Relaxed structures from a DFT study of a Si dangling bond (backed by three Si) near the interface of HfO2/SiO2 on Si(001)

They can include metastable forms and reference structures, such as a clean host or a free molecule. Learned potentials proposed many of the starting structures, and made any amorphous part.

A reaction's end (H6Hf33NO130Si122, net moment 1 μB), relaxed in r2SCAN:
292
Lattice="10.8885 0 0 0 10.8885 0 1.0762 -0.3654 37.9438" pbc="T T T"
O 2.827 2.766 0.106
H 10.548 5.62 0.165
O 8.375 8.062 0.157
Si 4.035 3.863 0.276
Si 9.479 9.261 0.254
Si 1.604 1.731 0.429
Si 2.071 7.096 0.371
Si 4.142 9.429 0.416
Si 7.208 6.98 0.505
Si 7.572 1.86 0.561
Si 9.229 3.642 0.714
Si 0.272 8.164 1.53
Si 2.848 0.068 1.61
Si 5.692 2.804 1.614
Si 8.514 0.035 1.67
Si 3.06 5.484 1.707
Si 5.655 8.224 1.732
Si 0.131 2.747 1.889
Si 8.257 5.404 1.863
Si 4.298 1.403 2.955
Si 9.794 6.815 2.997
Si 1.554 9.543 2.995
Si 7.064 9.602 3.024
Si 1.589 4.175 3.067
Si 4.365 6.829 3.122
Si 9.785 1.285 3.191
Si 6.896 4.093 3.179
Si 5.649 0.045 4.365
Si 8.353 2.708 4.41
Si 2.959 2.757 4.364
Si 0.227 5.501 4.429
Si 2.929 8.202 4.372
Si 8.421 8.197 4.357
Si 5.639 5.491 4.537
Si 0.277 10.838 4.483
Si 4.302 9.558 5.745
Si 1.625 1.386 5.768
Si 6.996 1.377 5.773
Si 4.259 4.099 5.806
Si 9.738 4.095 5.752
Si 1.582 6.859 5.771
Si 7.073 6.855 5.789
Si 9.753 9.512 5.793
Si 2.966 0.032 7.143
Si 8.373 0.009 7.105
Si 0.224 2.738 7.111
Si 5.65 2.743 7.128
Si 2.915 5.485 7.131
Si 8.406 5.46 7.143
Si 5.675 8.204 7.123
Si 0.219 8.169 7.155
Si 4.325 1.391 8.512
Si 9.729 1.374 8.464
Si 1.566 4.125 8.482
Si 7.012 4.096 8.486
Si 4.306 6.823 8.482
Si 9.755 6.815 8.525
Si 1.584 9.542 8.487
Si 7.038 9.558 8.495
Si 11.067 -0.01 9.819
Si 8.358 2.719 9.841
Si 2.962 2.794 9.826
Si 2.962 8.192 9.849
Si 5.703 0.036 9.86
Si 5.658 5.457 9.852
Si 11.104 5.451 9.878
Si 8.377 8.185 9.868
Si 1.571 1.39 11.068
Si 9.691 4.094 11.192
Si 1.593 6.83 11.21
Si 6.998 6.826 11.217
Si 4.363 9.547 11.193
Si 7.037 1.37 11.28
Si 4.325 4.115 11.264
Si 9.715 9.546 11.259
Si 2.974 0.096 12.4
Si 11.069 2.664 12.429
Si 2.972 5.523 12.6
Si 8.347 5.471 12.573
Si 5.688 8.191 12.628
Si 11.117 8.182 12.575
Si 8.337 -0.03 12.691
Si 5.684 2.737 12.653
Si 1.536 4.049 13.71
Si 1.676 9.616 13.745
Si 4.287 1.321 13.931
Si 9.793 1.333 13.925
Si 9.74 6.824 13.934
Si 7.02 4.129 14.026
Si 4.26 6.926 14.045
Si 7.008 9.492 14.154
Si 2.628 2.524 15.066
Si 10.944 5.189 15.075
Si 0.564 0.191 15.164
Si 8.734 2.977 15.186
Si 3.284 8.779 15.222
Si 5.099 10.408 15.243
Si 5.856 5.772 15.31
Si 8.244 7.854 15.46
O 1.575 1.396 15.618
O 9.851 4.09 15.686
O 7.063 6.772 15.773
H 0.846 5.814 16.159
O 3.055 3.342 16.407
O 8.176 2.198 16.514
H 5.373 -0.048 16.644
O 11.2 10.253 16.566
O 5.114 5.412 16.719
O 2.49 8.653 16.689
O 8.91 8.111 16.953
Si 1.284 9.365 17.534
O 6.461 3.545 17.903
Si 7.853 2.723 18.008
Si 2.584 3.393 17.953
O 10.025 5.923 17.988
O 1.059 3.984 18.078
Si 5.305 4.654 18.122
Si 9.784 7.515 18.192
O 11.224 8.254 18.232
O 9.212 3.483 18.508
O 2.676 1.909 18.567
O 3.816 4.224 18.639
Si 10.492 4.504 18.641
O 1.965 10.266 18.696
O 7.453 1.503 18.967
O 5.941 5.578 19.294
Si 2.064 0.77 19.518
O 9.002 7.748 19.628
O 11.45 1.288 19.886
O 6.663 10.077 19.983
O 10.717 4.756 20.215
Si 7.53 0.551 20.254
O 9.125 0.259 20.447
Si 6.376 5.19 20.806
O 2.928 0.594 20.87
Si 10.389 1.04 21.052
O 7.821 4.537 21.088
Si 9.19 7.996 21.222
Hf 5.991 8.803 21.306
O 5.274 4.157 21.438
O 6.369 6.663 21.512
O 7.07 1.218 21.645
O 10.355 8.961 21.595
O 3.245 5.763 21.665
Hf 9.712 4.472 21.821
O 10.027 2.423 21.899
O 4.14 8.236 21.892
O 9.315 6.586 22.079
O 7.846 8.572 22.051
O 2.837 3.149 22.169
Si 3.879 4.369 22.192
O 1.541 7.701 22.152
O 11.049 0.289 22.333
Si 3.004 7.189 22.372
O 5.389 10.279 22.573
Hf 3.136 1.04 22.782
O 11.283 4.819 23.146
Hf 0.686 9.24 23.125
Hf 7.572 6.637 23.328
O 2.579 9.962 23.287
Hf 6.569 0.854 23.53
O 4.891 1.959 23.579
O 1.583 1.819 23.739
O 6.46 5.01 23.822
O 3.832 4.602 23.851
Hf 10.427 1.546 23.951
O 8.4 1.986 24.005
O 8.85 4.869 23.95
O 3.335 7.208 24.049
O 5.871 7.616 24.044
Hf 4.431 9.195 24.121
Hf 1.836 3.833 24.173
Hf 10.42 6.038 24.729
O 11.453 7.833 24.661
O 10.625 10.608 24.73
O 8.719 7.455 24.784
O 6.211 10.15 24.888
Hf 7.496 3.61 25.01
Hf 5.029 5.926 24.985
O 3.707 0.339 25.06
O 10.988 3.076 25.258
O 6.57 1.674 25.543
O 1.368 5.484 25.467
Hf 4.531 2.202 25.715
O 2.706 3.015 25.902
O 5.579 4.013 25.933
Hf 2.147 7.319 26.009
O 3.706 8.775 26.027
O 6.688 6.275 26.325
O 3.749 6.023 26.511
O 8.596 9.771 26.518
O 9.777 5.997 26.605
Hf 6.813 -0.242 26.749
O 1.445 0.778 26.849
Hf 8.288 7.586 26.777
Hf 10.514 10.424 26.784
O 7.985 3.758 26.906
O 1.27 9.122 26.867
Hf 3.012 10.476 26.9
O 9.913 1.455 27.032
Hf 0.927 2.717 27.153
O 4.679 0.896 27.352
O 6.487 8.82 27.552
Hf 6.495 4.916 27.888
O 9.961 7.943 28.02
O 1.932 6.904 28.071
O 7.254 1.134 28.187
O 10.377 3.914 28.2
O 2.225 3.793 28.323
Hf 8.864 2.496 28.373
O 4.889 3.672 28.456
Hf 3.366 5.472 28.496
O 8.01 6.17 28.547
Hf 9.942 5.855 28.745
O 5.212 6.391 28.848
O 2.759 9.719 28.864
O 10.605 10.334 28.87
Hf 11.708 8.512 28.974
Hf 5.583 1.88 29.197
O 0.907 1.867 29.35
O 7.281 3.465 29.401
Hf 5.761 8.329 29.381
O 5.399 10.486 29.656
O 3.712 1.506 29.894
O 11.057 6.932 30.112
Hf 2.341 2.967 30.2
O 9.261 1.878 30.271
O 2.893 5.11 30.387
O 7.371 8.201 30.369
Hf 3.595 10.365 30.512
Hf 10.879 0.487 30.583
O 9.522 4.663 30.736
O 4.398 8.47 30.88
O 0.901 9.359 30.883
O 5.831 2.494 31.237
Hf 7.908 3.233 31.387
O 1.922 0.857 31.6
O 1.042 3.684 31.657
Si 10.565 4.505 31.948
Si 7.701 8.395 31.939
O 3.486 3.374 32.074
O 7.058 4.915 32.078
Hf 11.154 7.861 32.133
O 2.387 7.202 32.249
O 9.162 7.835 32.202
O 9.864 0.09 32.282
O 7.447 9.939 32.32
Si 4.813 2.586 32.514
Hf 2.504 5.178 32.465
O 7.789 1.696 32.618
O 11.223 5.808 32.627
O 3.187 9.827 32.681
O 6.491 7.576 32.755
Si 8.389 0.239 32.928
O 4.234 1.104 32.882
Hf 4.053 7.951 32.932
Si 2.721 0.462 32.984
O 4.711 5.935 32.95
O 9.745 3.588 33.052
Si 6.362 5.924 33.094
O 5.42 3.293 33.851
O 11.195 8.701 33.928
O 1.887 0.752 34.304
O 2.43 5.213 34.436
O 7.18 5.816 34.506
O 8.232 0.062 34.553
Si 9.939 3.403 34.7
O 3.408 7.652 34.798
O 11.457 2.852 35.113
O 8.713 2.52 35.205
O 9.26 7.437 35.231
O 3.446 2.526 35.314
O 9.633 4.884 35.301
Si 1.929 1.909 35.444
Si 5.082 2.78 35.38
Si 2.458 6.486 35.432
Si 10.749 8.131 35.362
O 6.156 1.543 35.535
Si 8.464 6.049 35.48
Si 7.774 1.235 35.569
O 11.818 6.965 35.737
O 5.414 3.806 36.601
O 10.804 9.218 36.591
H 10.867 4.881 36.713
O 1.849 1.255 36.919
O 2.906 5.934 36.898
O 7.869 5.981 36.984
O 8.181 0.831 37.064
H 1.359 4.11 37.146
H 5.876 9.651 37.16
N 11.368 4.47 37.507
O 4.146 7.929 37.842

A reaction's end (H6Hf33NO130Si122, net moment 1 μB), relaxed in r2SCAN:
292
Lattice="10.8885 0 0 0 10.8885 0 1.0762 -0.3654 37.9438" pbc="T T T"
O 2.797 2.812 0.15
O 8.345 8.096 0.185
Si 4.056 3.858 0.264
Si 9.481 9.262 0.253
Si 1.578 1.754 0.404
Si 2.059 7.085 0.353
Si 4.117 9.429 0.394
Si 7.581 1.866 0.508
Si 7.222 6.959 0.489
Si 9.287 3.693 0.642
Si 0.263 8.142 1.539
Si 2.833 0.081 1.597
Si 5.703 2.779 1.618
Si 8.487 0.046 1.674
Si 3.148 5.526 1.686
Si 5.648 8.221 1.708
H 0.67 5.117 1.796
Si 0.078 2.691 1.905
Si 8.293 5.404 1.864
Si 1.481 4.302 2.929
Si 4.272 1.414 2.955
Si 9.778 6.837 3.02
Si 1.533 9.553 2.983
Si 7.029 9.617 3.02
Si 4.388 6.851 3.143
Si 9.749 1.261 3.233
Si 6.902 4.104 3.173
Si 2.924 2.787 4.341
Si 5.617 0.06 4.371
Si 2.915 8.215 4.379
Si 8.391 8.217 4.364
Si 8.337 2.718 4.452
Si 0.199 5.531 4.462
Si 0.261 10.833 4.506
Si 5.65 5.488 4.552
Si 1.608 1.409 5.763
Si 6.968 1.38 5.789
Si 4.232 4.111 5.797
Si 9.73 4.109 5.779
Si 1.571 6.872 5.789
Si 7.064 6.867 5.805
Si 9.729 9.515 5.811
Si 4.284 9.569 5.758
Si 2.947 0.049 7.148
Si 8.357 0.019 7.122
Si 0.214 2.746 7.129
Si 5.622 2.753 7.136
Si 2.904 5.497 7.143
Si 5.658 8.213 7.137
Si 8.392 5.474 7.165
Si 11.09 8.177 7.173
Si 4.306 1.403 8.524
Si 9.713 1.384 8.479
Si 1.555 4.135 8.495
Si 6.99 4.107 8.495
Si 4.291 6.833 8.496
Si 9.743 6.824 8.546
Si 1.565 9.557 8.496
Si 7.023 9.566 8.509
Si 11.051 0 9.834
Si 2.948 2.805 9.841
Si 5.687 0.046 9.87
Si 8.341 2.731 9.852
Si 5.644 5.468 9.867
Si 11.093 5.459 9.894
Si 2.945 8.204 9.857
Si 8.363 8.195 9.884
Si 1.557 1.4 11.08
Si 9.676 4.103 11.204
Si 1.58 6.841 11.223
Si 6.985 6.835 11.232
Si 4.348 9.556 11.203
Si 7.022 1.379 11.289
Si 4.312 4.125 11.278
Si 9.701 9.555 11.273
Si 2.961 0.105 12.41
Si 11.054 2.673 12.441
Si 2.959 5.534 12.612
Si 8.334 5.479 12.586
Si 5.674 8.201 12.639
Si 11.104 8.191 12.587
Si 8.323 -0.02 12.702
Si 5.672 2.747 12.664
Si 1.523 4.058 13.719
Si 1.664 9.624 13.756
Si 4.275 1.328 13.94
Si 9.781 1.34 13.935
Si 9.729 6.832 13.944
Si 7.008 4.136 14.04
Si 4.249 6.935 14.055
Si 6.996 9.501 14.165
Si 2.617 2.533 15.074
Si 10.933 5.198 15.085
Si 0.553 0.199 15.176
Si 8.724 2.982 15.198
Si 3.273 8.787 15.231
Si 5.843 5.781 15.32
Si 5.088 10.417 15.253
Si 8.234 7.862 15.47
O 1.561 1.407 15.623
O 9.84 4.097 15.691
O 7.051 6.782 15.777
H 0.838 5.824 16.166
O 3.05 3.35 16.411
O 8.172 2.197 16.523
O 11.192 10.259 16.575
H 5.361 -0.037 16.654
O 5.1 5.424 16.727
O 2.48 8.658 16.695
O 8.904 8.115 16.958
Si 1.276 9.37 17.545
O 6.462 3.561 17.89
Si 7.848 2.73 18.016
Si 2.582 3.396 17.959
O 10.02 5.926 17.988
O 1.056 3.988 18.079
Si 5.302 4.661 18.128
Si 9.778 7.516 18.198
O 11.217 8.256 18.235
O 9.211 3.486 18.51
O 2.675 1.91 18.565
O 3.815 4.225 18.644
Si 10.49 4.508 18.647
O 1.961 10.27 18.701
O 7.434 1.517 18.977
O 5.941 5.585 19.296
Si 2.067 0.775 19.525
O 8.994 7.749 19.63
O 0.566 1.296 19.891
O 6.664 10.08 19.983
O 10.719 4.762 20.218
Si 7.53 0.554 20.256
O 9.128 0.268 20.43
Si 6.383 5.196 20.808
O 2.935 0.596 20.872
Si 10.388 1.044 21.052
O 7.827 4.538 21.078
Si 9.192 8 21.224
Hf 5.995 8.808 21.313
O 5.28 4.161 21.435
O 6.38 6.669 21.511
O 10.363 8.961 21.583
O 7.079 1.214 21.652
O 3.249 5.764 21.66
Hf 9.714 4.473 21.826
O 10.027 2.427 21.897
O 4.144 8.237 21.88
O 9.318 6.589 22.078
O 1.545 7.702 22.148
O 7.853 8.581 22.055
O 2.847 3.148 22.167
Si 3.885 4.371 22.19
O 11.039 0.288 22.332
Si 3.009 7.19 22.367
O 5.385 10.286 22.575
Hf 3.148 1.04 22.786
O 11.29 4.819 23.142
Hf 0.689 9.24 23.121
Hf 7.578 6.643 23.331
O 2.581 9.962 23.284
Hf 6.576 0.853 23.538
O 4.901 1.964 23.584
O 1.588 1.816 23.731
O 3.836 4.607 23.847
O 6.466 5.013 23.813
O 8.857 4.87 23.946
Hf 10.432 1.543 23.954
O 8.406 1.986 24.005
O 3.342 7.212 24.043
O 5.876 7.621 24.038
Hf 4.434 9.198 24.124
Hf 1.843 3.831 24.169
Hf 10.428 6.038 24.727
O 11.461 7.832 24.656
O 10.632 10.604 24.728
O 8.73 7.459 24.782
O 6.219 10.148 24.889
Hf 7.501 3.611 25.006
Hf 5.036 5.927 24.979
O 3.716 0.337 25.055
O 10.997 3.075 25.253
O 6.579 1.672 25.546
O 1.377 5.483 25.463
Hf 4.54 2.2 25.721
O 2.715 3.012 25.895
O 5.586 4.013 25.923
Hf 2.154 7.317 26.006
O 3.713 8.773 26.027
O 6.7 6.269 26.312
O 3.757 6.023 26.505
O 8.601 9.772 26.518
O 9.786 5.994 26.6
Hf 6.816 -0.246 26.754
O 1.453 0.774 26.839
Hf 8.296 7.586 26.776
Hf 10.519 10.421 26.784
O 7.996 3.755 26.899
O 1.277 9.118 26.864
Hf 3.016 10.473 26.9
O 9.923 1.453 27.029
Hf 0.936 2.714 27.15
O 4.69 0.885 27.349
O 6.496 8.808 27.545
Hf 6.507 4.91 27.88
O 9.969 7.943 28.015
O 1.943 6.902 28.069
O 7.267 1.13 28.187
O 10.39 3.911 28.191
O 2.238 3.789 28.315
Hf 8.876 2.494 28.374
O 4.902 3.657 28.437
Hf 3.373 5.469 28.49
O 8.016 6.172 28.536
Hf 9.949 5.851 28.742
O 5.224 6.377 28.838
O 2.761 9.721 28.862
O 10.617 10.333 28.868
Hf 0.827 8.509 28.972
Hf 5.598 1.88 29.194
O 0.925 1.858 29.34
O 7.294 3.466 29.396
Hf 5.774 8.313 29.375
O 5.416 10.469 29.646
O 3.73 1.497 29.892
O 11.063 6.929 30.106
Hf 2.356 2.959 30.191
O 9.278 1.88 30.269
O 2.917 5.1 30.381
O 7.386 8.192 30.361
Hf 3.617 10.353 30.506
Hf 10.897 0.483 30.582
O 9.524 4.673 30.703
O 4.4 8.447 30.861
O 0.903 9.352 30.882
O 5.84 2.508 31.225
Hf 7.923 3.233 31.392
O 1.937 0.847 31.609
O 1.041 3.685 31.622
Si 10.561 4.498 31.92
Si 7.703 8.386 31.933
O 3.481 3.359 32.075
O 7.076 4.917 32.084
Hf 11.155 7.853 32.13
O 2.383 7.191 32.24
O 9.162 7.824 32.208
O 9.867 0.079 32.265
O 7.449 9.932 32.31
Si 4.821 2.585 32.501
Hf 2.495 5.165 32.455
O 7.784 1.685 32.611
O 11.22 5.795 32.611
O 6.484 7.573 32.74
O 3.22 9.815 32.661
Si 8.395 0.231 32.91
O 4.264 1.095 32.865
O 4.712 5.922 32.936
Hf 4.051 7.931 32.926
Si 2.753 0.445 32.982
O 9.724 3.57 32.999
Si 6.36 5.923 33.09
O 5.434 3.301 33.832
O 11.199 8.694 33.926
O 1.969 0.687 34.337
O 2.428 5.199 34.423
O 8.257 0.056 34.535
O 7.149 5.845 34.518
Si 9.981 3.411 34.663
O 3.4 7.628 34.79
O 11.504 2.797 34.883
O 8.78 2.51 35.224
O 9.619 4.907 35.175
O 9.249 7.456 35.24
O 3.473 2.521 35.304
Si 1.94 1.923 35.399
Si 5.101 2.779 35.355
Si 8.474 6.046 35.447
Si 2.445 6.463 35.429
Si 10.749 8.125 35.359
Si 7.808 1.24 35.539
O 6.191 1.555 35.505
O 11.811 6.957 35.738
O 5.431 3.787 36.595
O 10.809 9.212 36.595
O 1.832 1.305 36.898
H 10.931 4.945 36.889
O 2.897 5.912 36.895
O 8.17 0.803 37.04
O 7.919 5.944 36.973
H 5.861 9.655 37.147
H 1.357 4.072 37.337
N 11.237 4.08 37.305
O 4.098 7.955 37.823

A reaction's end (H6Hf33NO130Si122, net moment 1 μB), relaxed in HSE06:
292
Lattice="10.8885 0 0 0 10.8885 0 1.0762 -0.3654 37.9438" pbc="T T T"
O 2.833 2.752 0.138
H 10.509 5.581 0.187
O 8.371 8.063 0.191
Si 4.034 3.852 0.297
Si 9.479 9.254 0.274
Si 2.062 7.088 0.387
Si 4.132 9.418 0.439
Si 1.61 1.72 0.452
Si 7.205 6.982 0.528
Si 7.571 1.858 0.587
Si 9.221 3.635 0.801
Si 2.847 0.06 1.634
Si 5.694 2.803 1.638
Si 0.268 8.157 1.55
Si 8.516 0.032 1.687
Si 3.057 5.477 1.72
Si 5.65 8.22 1.751
Si 0.145 2.732 1.922
Si 8.243 5.416 1.906
Si 4.3 1.398 2.972
Si 9.793 6.816 3.02
Si 1.55 9.536 3.011
Si 7.063 9.6 3.036
Si 1.595 4.171 3.087
Si 4.361 6.822 3.134
Si 9.786 1.275 3.212
Si 6.886 4.092 3.207
Si 5.65 0.041 4.375
Si 8.354 2.705 4.413
Si 2.962 2.753 4.376
Si 0.226 5.496 4.441
Si 2.927 8.197 4.379
Si 8.42 8.197 4.369
Si 0.278 10.829 4.497
Si 5.63 5.491 4.554
Si 4.301 9.553 5.749
Si 1.625 1.382 5.774
Si 6.997 1.374 5.776
Si 4.256 4.095 5.818
Si 9.736 4.09 5.755
Si 1.581 6.855 5.776
Si 7.072 6.854 5.795
Si 9.751 9.508 5.804
Si 2.966 0.027 7.143
Si 8.372 0.008 7.106
Si 0.224 2.734 7.11
Si 5.651 2.738 7.129
Si 2.912 5.483 7.134
Si 8.405 5.457 7.142
Si 5.673 8.202 7.124
Si 0.219 8.164 7.157
Si 4.325 1.388 8.51
Si 9.728 1.372 8.461
Si 1.562 4.122 8.479
Si 7.012 4.093 8.482
Si 4.304 6.821 8.478
Si 9.754 6.811 8.523
Si 1.584 9.539 8.484
Si 7.037 9.556 8.491
Si 11.066 -0.013 9.81
Si 8.358 2.717 9.835
Si 2.961 2.792 9.817
Si 5.657 5.454 9.842
Si 2.962 8.191 9.842
Si 5.703 0.033 9.854
Si 11.103 5.448 9.872
Si 8.376 8.183 9.859
Si 1.57 1.387 11.054
Si 9.69 4.092 11.182
Si 1.593 6.829 11.199
Si 6.996 6.824 11.203
Si 4.364 9.545 11.184
Si 9.714 9.544 11.246
Si 7.036 1.368 11.269
Si 4.324 4.114 11.252
Si 2.975 0.095 12.383
Si 11.067 2.66 12.413
Si 5.682 2.737 12.636
Si 2.974 5.524 12.585
Si 8.345 5.471 12.555
Si 5.689 8.187 12.614
Si 11.116 8.18 12.557
Si 8.337 -0.034 12.675
Si 1.536 4.048 13.686
Si 1.676 9.613 13.723
Si 4.285 1.32 13.911
Si 9.79 1.33 13.906
Si 9.736 6.824 13.912
Si 7.018 4.13 14.003
Si 4.263 6.925 14.03
Si 7.01 9.485 14.133
Si 2.626 2.524 15.043
Si 10.937 5.184 15.043
Si 0.566 0.191 15.137
Si 8.728 2.974 15.161
Si 3.288 8.782 15.195
Si 5.102 10.405 15.211
Si 5.861 5.772 15.293
Si 8.245 7.853 15.445
O 1.571 1.398 15.579
O 9.843 4.089 15.646
O 7.065 6.774 15.748
H 0.83 5.803 16.136
O 3.04 3.338 16.388
O 8.171 2.205 16.494
O 11.211 10.259 16.541
H 5.377 -0.058 16.613
O 5.133 5.403 16.705
O 2.502 8.667 16.666
O 8.913 8.106 16.937
Si 1.295 9.375 17.509
Si 2.579 3.398 17.933
O 6.464 3.537 17.899
Si 7.859 2.724 17.99
O 10.04 5.936 17.985
O 1.062 4 18.07
Si 5.311 4.647 18.107
Si 9.795 7.525 18.176
O 11.232 8.264 18.201
O 9.214 3.497 18.476
O 2.657 1.919 18.555
O 3.82 4.22 18.61
Si 10.494 4.512 18.629
O 1.969 10.274 18.675
O 7.477 1.506 18.956
O 5.938 5.566 19.287
Si 2.057 0.774 19.502
O 9.028 7.766 19.617
O 11.441 1.272 19.879
O 6.659 10.088 19.971
Si 7.528 0.557 20.245
O 10.701 4.742 20.206
O 9.118 0.26 20.458
Si 6.366 5.191 20.803
O 2.922 0.61 20.852
Si 10.386 1.037 21.051
O 7.806 4.542 21.098
Si 9.191 7.994 21.215
Hf 5.987 8.804 21.286
O 5.26 4.169 21.439
O 6.355 6.664 21.502
O 7.059 1.222 21.631
O 10.342 8.955 21.628
O 3.236 5.776 21.674
Hf 9.704 4.473 21.816
O 10.027 2.421 21.895
O 4.145 8.244 21.894
O 7.838 8.558 22.027
O 9.306 6.581 22.063
O 2.832 3.167 22.174
Si 3.871 4.385 22.197
O 1.549 7.722 22.155
O 11.048 0.292 22.331
Si 3.007 7.204 22.377
O 5.414 10.263 22.574
Hf 3.119 1.053 22.763
Hf 0.691 9.251 23.132
O 11.264 4.815 23.15
Hf 7.564 6.638 23.317
O 2.59 9.978 23.281
Hf 6.567 0.859 23.518
O 4.873 1.941 23.57
O 1.576 1.835 23.726
O 6.456 5.017 23.832
Hf 10.427 1.558 23.944
O 3.828 4.612 23.853
O 8.841 4.876 23.945
O 8.395 1.995 24.003
O 3.337 7.222 24.05
O 5.87 7.613 24.051
Hf 4.437 9.204 24.123
Hf 1.831 3.844 24.178
Hf 10.412 6.046 24.724
O 11.45 7.842 24.664
O 10.631 10.628 24.734
O 8.711 7.447 24.779
O 6.21 10.165 24.892
Hf 7.489 3.618 25.017
Hf 5.029 5.928 24.995
O 3.702 0.339 25.079
O 10.992 3.073 25.261
O 6.56 1.688 25.523
O 1.361 5.496 25.457
Hf 4.522 2.196 25.704
O 2.7 3.019 25.896
O 5.573 4.016 25.939
Hf 2.145 7.325 26.013
O 3.697 8.782 26.026
O 6.683 6.278 26.336
O 3.741 6.032 26.515
O 8.603 9.774 26.518
O 9.772 6.005 26.603
Hf 6.822 -0.236 26.749
Hf 8.29 7.585 26.777
Hf 10.521 10.438 26.788
O 1.449 0.781 26.865
O 7.972 3.76 26.915
O 1.271 9.129 26.877
Hf 3.013 10.478 26.914
O 9.92 1.464 27.049
Hf 0.926 2.719 27.159
O 4.68 0.913 27.354
O 6.5 8.835 27.564
Hf 6.495 4.924 27.898
O 9.963 7.936 28.023
O 1.928 6.906 28.071
O 7.249 1.146 28.181
O 10.374 3.92 28.203
O 2.226 3.792 28.328
Hf 8.86 2.505 28.381
O 4.893 3.69 28.479
Hf 3.365 5.475 28.5
O 8.013 6.177 28.548
Hf 9.945 5.864 28.743
O 5.205 6.407 28.851
O 2.762 9.718 28.88
O 10.609 10.332 28.87
Hf 11.707 8.515 28.977
Hf 5.581 1.885 29.2
O 0.906 1.872 29.37
O 7.28 3.464 29.414
Hf 5.766 8.341 29.391
O 5.395 10.49 29.652
O 3.716 1.51 29.904
O 11.054 6.937 30.115
Hf 2.344 2.973 30.207
O 9.251 1.871 30.271
O 2.885 5.107 30.388
O 7.369 8.216 30.388
Hf 3.6 10.372 30.524
Hf 10.874 0.486 30.587
O 9.53 4.645 30.76
O 4.415 8.488 30.901
O 0.886 9.358 30.886
O 5.839 2.486 31.252
Hf 7.91 3.23 31.398
O 1.924 0.846 31.61
O 1.057 3.685 31.674
Si 10.578 4.497 31.965
Si 7.71 8.402 31.952
O 3.501 3.384 32.072
O 7.068 4.91 32.107
Hf 11.157 7.859 32.141
O 9.17 7.841 32.205
O 9.869 0.098 32.291
O 2.401 7.206 32.26
O 7.46 9.942 32.344
Si 4.815 2.584 32.522
Hf 2.515 5.183 32.471
O 7.806 1.699 32.634
O 11.238 5.807 32.623
O 3.194 9.831 32.694
O 6.51 7.577 32.772
Si 8.401 0.243 32.944
O 4.227 1.107 32.884
Si 2.72 0.46 32.994
O 4.73 5.948 32.966
Hf 4.061 7.954 32.95
O 9.775 3.588 33.081
Si 6.378 5.93 33.113
O 5.413 3.28 33.866
O 11.188 8.69 33.942
O 1.893 0.752 34.316
O 2.441 5.222 34.44
O 7.19 5.822 34.527
O 8.247 0.066 34.568
Si 9.96 3.398 34.722
O 3.418 7.65 34.814
O 11.474 2.847 35.144
O 8.745 2.507 35.23
O 3.459 2.504 35.337
O 9.633 4.872 35.331
O 9.271 7.425 35.254
Si 5.09 2.767 35.396
Si 2.466 6.487 35.444
Si 10.755 8.125 35.378
O 6.177 1.542 35.543
Si 1.942 1.896 35.465
Si 8.47 6.045 35.504
Si 7.792 1.234 35.587
O 11.829 6.966 35.745
O 5.416 3.785 36.623
O 10.807 9.203 36.612
H 10.777 4.828 36.768
O 1.861 1.244 36.939
O 2.896 5.933 36.914
O 7.879 5.979 37.007
O 8.183 0.839 37.086
H 1.278 4.055 37.161
H 5.862 9.639 37.181
N 11.306 4.427 37.548
O 4.134 7.923 37.87
